Relaxed structures from a DFT study of the aqueous equilibrium [VO2(OH)2]⁻ + Cl⁻ + H⁺ ⇌ [VO2Cl(OH)]⁻ + H2O

They can include metastable forms and fragments. Learned potentials proposed many of the starting structures.

A dissolved species with 12 outer waters (26 H, 16 O and 1 V atoms, charge -1, singlet), relaxed in B3LYP-D4 in a continuum of water:
43
pbc="F F F"
V -1.3 -1.345 0.247
O 0.095 -0.296 -0.248
O -2.467 -1.269 -0.905
O -0.702 -3.039 0.402
O -1.863 -0.783 1.679
H -0.154 -3.212 1.219
H 0.614 0.154 0.48
O 1.849 1.168 -3.626
H 1.19 1.579 -3.015
H 2.612 1.766 -3.612
O 3.782 0.576 -0.062
H 4.456 0.026 0.364
H 3.328 -0.022 -0.707
O 0.389 -0.671 3.366
H -0.482 -0.68 2.913
H 0.917 -0.06 2.805
O -2.394 2.021 1.168
H -2.223 1.108 1.476
H -2.656 1.898 0.225
O 0.047 3.188 0.719
H -0.849 2.824 0.949
H 0.068 4.088 1.075
O 1.124 -3.588 -1.735
H 0.482 -3.413 -1.015
H 1.566 -2.727 -1.876
O -0.099 1.93 -1.827
H -0.045 1.077 -1.33
H 0.048 2.593 -1.12
O 1.588 1.049 1.525
H 2.43 0.972 1.013
H 1.184 1.92 1.302
O -2.881 1.516 -1.547
H -1.961 1.761 -1.792
H -2.832 0.545 -1.43
O -5.032 -0.736 0.127
H -4.883 0.019 0.716
H -4.14 -0.938 -0.232
O 0.824 -3.284 2.629
H 1.751 -3.423 2.385
H 0.775 -2.341 2.933
O 2.241 -0.927 -1.81
H 1.432 -0.744 -1.273
H 2.172 -0.283 -2.553

A dissolved species with 12 outer waters (26 H, 16 O and 1 V atoms, charge -1, singlet), relaxed in B3LYP-D4 in a continuum of water:
43
pbc="F F F"
V -0.648 -0.993 0.26
O 0.903 -1.103 -0.649
O -1.881 -1.002 -0.825
O -0.828 -2.414 1.34
O -0.652 0.4 1.141
H -0.439 -2.376 2.263
H 1.656 -0.505 -0.378
O 3.635 0.208 2.399
H 4.197 0.93 2.716
H 3.467 0.413 1.446
O 0.935 0.042 -3.202
H 0.454 0.885 -3.034
H 0.85 -0.448 -2.353
O -3.701 -2.944 -1.499
H -3.406 -3.355 -2.325
H -3.044 -2.229 -1.324
O -0.402 2.379 -2.492
H -0.504 3.13 -3.095
H -1.325 2.113 -2.225
O -2.797 1.499 -1.607
H -2.85 1.902 -0.71
H -2.536 0.57 -1.412
O 0.823 2.541 0.006
H 0.43 2.58 -0.896
H 0.266 1.881 0.469
O 1.044 0.329 3.386
H 0.488 0.437 2.585
H 1.973 0.314 3.053
O 2.839 0.703 -0.15
H 3.241 0.737 -1.052
H 2.195 1.457 -0.119
O -2.666 2.286 1.076
H -1.939 1.629 1.182
H -2.243 3.147 1.217
O 0.285 -2.246 3.773
H -0.364 -2.274 4.493
H 0.59 -1.299 3.732
O 3.583 0.646 -2.802
H 3.791 1.51 -3.19
H 2.64 0.468 -3.053
O -2.796 -4.322 0.814
H -2.087 -3.684 1.05
H -3.176 -3.942 -0.006

A dissolved species with 12 outer waters (1 Cl, 25 H, 15 O and 1 V atoms, charge -1, singlet), relaxed in B3LYP-D4 in a continuum of water:
42
pbc="F F F"
V -0.629 -2.695 0.037
Cl 0.163 -3.455 -1.934
O 0.166 -1.315 0.439
O -0.39 -3.827 1.158
O -2.378 -2.389 -0.118
H -2.679 -1.451 -0.311
O 1.059 0.434 -1.529
H 1.743 -0.153 -1.937
H 0.667 -0.141 -0.834
O 2.257 2.068 0.266
H 3.047 2.52 -0.066
H 1.903 1.536 -0.495
O 2.332 -0.268 1.797
H 1.559 -0.7 1.365
H 2.392 0.603 1.343
O 2.935 -1.415 -2.314
H 3.392 -1.503 -1.44
H 2.34 -2.183 -2.352
O -1.4 1.232 -2.557
H -2.007 0.837 -1.893
H -0.505 0.915 -2.294
O -1.325 0.861 1.494
H -0.911 1.724 1.224
H -0.738 0.164 1.135
O -4.187 -3.918 1.315
H -3.565 -3.362 0.792
H -5.067 -3.649 1.012
O -3.013 0.174 -0.508
H -3.938 0.443 -0.403
H -2.524 0.537 0.278
O 4.12 -1.629 0.162
H 3.55 -1.136 0.801
H 4.989 -1.203 0.215
O -0.203 3.241 0.817
H 0.721 2.957 0.636
H -0.568 3.491 -0.065
O -1.219 3.819 -1.697
H -2.112 4.195 -1.67
H -1.336 2.9 -2.055
O 0.449 0.644 3.796
H 1.187 0.33 3.235
H -0.278 0.764 3.153

A dissolved species with 12 outer waters (1 Cl, 25 H, 15 O and 1 V atoms, charge -1, singlet), relaxed in B3LYP-D4 in a continuum of water:
42
pbc="F F F"
V -0.045 -1.53 -0.209
Cl 0.582 -3.57 -0.892
O -0.306 -0.597 -1.521
O 1.15 -0.892 0.703
O -1.518 -1.647 0.77
H -2.419 -1.478 0.34
O -2.799 -0.137 -2.65
H -2.882 0.817 -2.803
H -1.878 -0.263 -2.327
O 1.015 1.835 -1.831
H 0.489 1.004 -1.803
H 1.201 2.008 -0.88
O 4.729 -3.154 -0.618
H 4.422 -2.224 -0.493
H 5.689 -3.113 -0.497
O -2.041 0.263 2.805
H -1.705 -0.385 2.152
H -1.381 0.997 2.831
O -4.352 0.918 1.525
H -4.278 1.813 1.163
H -3.507 0.769 2.027
O 3.344 0.676 -2.66
H 2.519 1.17 -2.412
H 4.007 1.361 -2.835
O 4.242 1.712 1.219
H 4.203 0.879 0.687
H 4.745 2.335 0.673
O -3.86 -1.062 -0.294
H -4.112 -0.302 0.29
H -3.589 -0.666 -1.159
O -0.29 2.402 2.933
H 0.413 2.261 2.249
H 0.182 2.398 3.78
O 1.485 1.861 0.938
H 1.35 0.888 0.889
H 2.456 1.954 1.09
O 3.777 -0.58 -0.261
H 3.656 -0.16 -1.15
H 2.863 -0.719 0.069
O -5.8 -3.006 -0.564
H -5.133 -2.285 -0.475
H -6.622 -2.55 -0.8
